Relaxed structures from a DFT study of the aqueous cleavage of the Si-O bond of Si(OH)-O at a bridgehead of the cage Si(OSiH2O)3SiH (a cluster model of SiO2) by H3PO4; 3 further explicit waters

They can include metastable forms and fragments. Learned potentials proposed many of the starting structures.

The reactants' complex (17 H, 14 O, 1 P and 5 Si atoms, singlet), relaxed in B3LYP-D4 in a continuum of water:
37
pbc="F F F"
O -1.685 1.555 1.751
Si -0.257 1.836 1.072
O 0.036 3.436 1.007
Si 0.835 4.59 0.148
O 2.222 3.935 -0.444
Si 3.012 2.538 -0.75
O 2.098 1.605 -1.73
Si 0.742 0.666 -1.663
O -0.188 1.221 -0.431
O 3.229 1.745 0.663
Si 2.59 1.368 2.127
O 0.957 1.156 1.957
O -2.034 -1.287 -1.421
P -2.238 -1.654 0.093
O -0.8 -1.984 0.621
O -3.09 -2.971 0.165
O -2.935 -0.561 0.822
O -2.046 -4.902 -1.222
O -0.685 -3.064 -2.82
O -0.077 -1.314 2.996
H -2.195 0.753 1.431
H 1.178 5.692 1.062
H -0.005 5.032 -0.981
H 4.299 2.818 -1.381
H 1.147 -0.727 -1.407
H 0.004 0.823 -2.926
H 2.836 2.481 3.064
H 3.162 0.093 2.588
H -1.509 -1.943 -1.975
H -0.578 -1.748 1.59
H -1.528 -4.384 -1.879
H -2.697 -5.4 -1.74
H -2.716 -3.762 -0.359
H -0.836 -3.045 -3.779
H 0.277 -2.989 -2.708
H -0.81 -1.188 3.618
H 0.286 -0.42 2.839

The products' complex (17 H, 14 O, 1 P and 5 Si atoms, singlet), relaxed in B3LYP-D4 in a continuum of water:
37
pbc="F F F"
O 2.781 1.717 0.466
Si 1.285 1.339 -0.003
O 0.586 2.646 -0.648
Si -0.901 3.196 -1.097
O -1.723 1.982 -1.824
Si -1.793 0.668 -2.783
O -0.282 0.23 -3.225
Si 1.172 -0.273 -2.656
O 1.265 0.109 -1.061
O -2.487 -0.542 -1.951
Si -2.394 -2.004 -1.21
O -2.321 -1.813 0.423
O -1.088 0.259 3.201
P 0.241 -0.107 2.492
O 0.017 -1.525 1.841
O 1.416 -0.043 3.392
O 0.349 0.894 1.276
O 3.685 -0.392 1.895
O -3.125 0.491 1.7
O 2.185 -2.503 0.905
H 3.278 1.015 0.962
H -0.689 4.307 -2.04
H -1.658 3.602 0.101
H -2.579 0.967 -3.98
H 2.228 0.429 -3.41
H 1.276 -1.737 -2.767
H -3.645 -2.727 -1.502
H -1.186 -2.711 -1.687
H -1.923 0.392 2.601
H 0.868 -1.954 1.437
H -1.445 -1.769 0.876
H 4.56 -0.467 2.305
H 3.034 -0.284 2.63
H -2.99 -0.309 1.141
H -3.034 1.247 1.097
H 2.853 -1.824 1.166
H 2.186 -2.506 -0.065

An intermediate (17 H, 14 O, 1 P and 5 Si atoms, singlet), relaxed in B3LYP-D4 in a continuum of water:
37
pbc="F F F"
O -1.789 -2.404 -0.021
Si -1.107 -0.921 -0.378
O 0.354 -0.845 -1.154
Si 1.059 -0.299 -2.515
O 0.719 1.308 -2.703
Si -0.398 2.387 -2.206
O -0.277 2.515 -0.561
Si -1.286 1.988 0.656
O -1.74 0.472 0.287
O -1.893 1.854 -2.567
Si -2.842 0.49 -2.517
O -2.035 -0.745 -1.845
O 1.525 -2.9 1.919
P 1.215 -1.39 1.808
O 1.31 -0.816 3.254
O 2.378 -0.785 0.96
O -0.158 -1.13 1.236
O 1.942 1.672 3.317
O 2.279 1.796 0.546
O -0.289 -4.391 1.017
H -2.436 -2.681 -0.687
H 2.519 -0.438 -2.375
H 0.561 -1.018 -3.706
H -0.143 3.684 -2.828
H -0.509 2.063 1.904
H -2.493 2.834 0.704
H -3.182 0.133 -3.911
H -4.061 0.853 -1.762
H 0.783 -3.55 1.565
H 1.537 0.186 3.319
H 2.323 0.202 0.744
H 2.081 1.874 2.363
H 1.187 2.22 3.583
H 3.059 2.185 0.122
H 1.502 2.149 0.066
H -0.777 -4.833 1.729
H -0.917 -3.72 0.637

A reactant or product on its own (11 H, 11 O, 1 P and 5 Si atoms, singlet), relaxed in B3LYP-D4 in a continuum of water:
28
pbc="F F F"
O -4.109 -0.535 -0.766
P -2.64 -0.504 -0.697
O -1.99 -0.968 -2.044
O -1.983 0.887 -0.31
O -2.073 -1.423 0.443
Si -0.803 -1.564 1.487
O -1.133 -2.768 2.519
O -0.66 -0.226 2.365
Si -0.329 1.372 2.54
O 0.746 1.845 1.401
Si 2.015 1.563 0.425
O 1.597 1.902 -1.11
Si 0.85 1.527 -2.515
O 0.421 -0.079 -2.539
O 2.453 -0.003 0.542
Si 2.11 -1.586 0.308
O 0.514 -1.84 0.597
H -1.041 -0.676 -2.214
H -2.274 1.652 -0.835
H -1.236 -3.675 2.194
H 0.27 1.545 3.877
H -1.564 2.158 2.383
H 3.142 2.413 0.809
H -0.419 2.267 -2.612
H 1.784 1.805 -3.622
H 1.064 -0.761 -2.794
H 2.916 -2.373 1.259
H 2.372 -1.956 -1.094
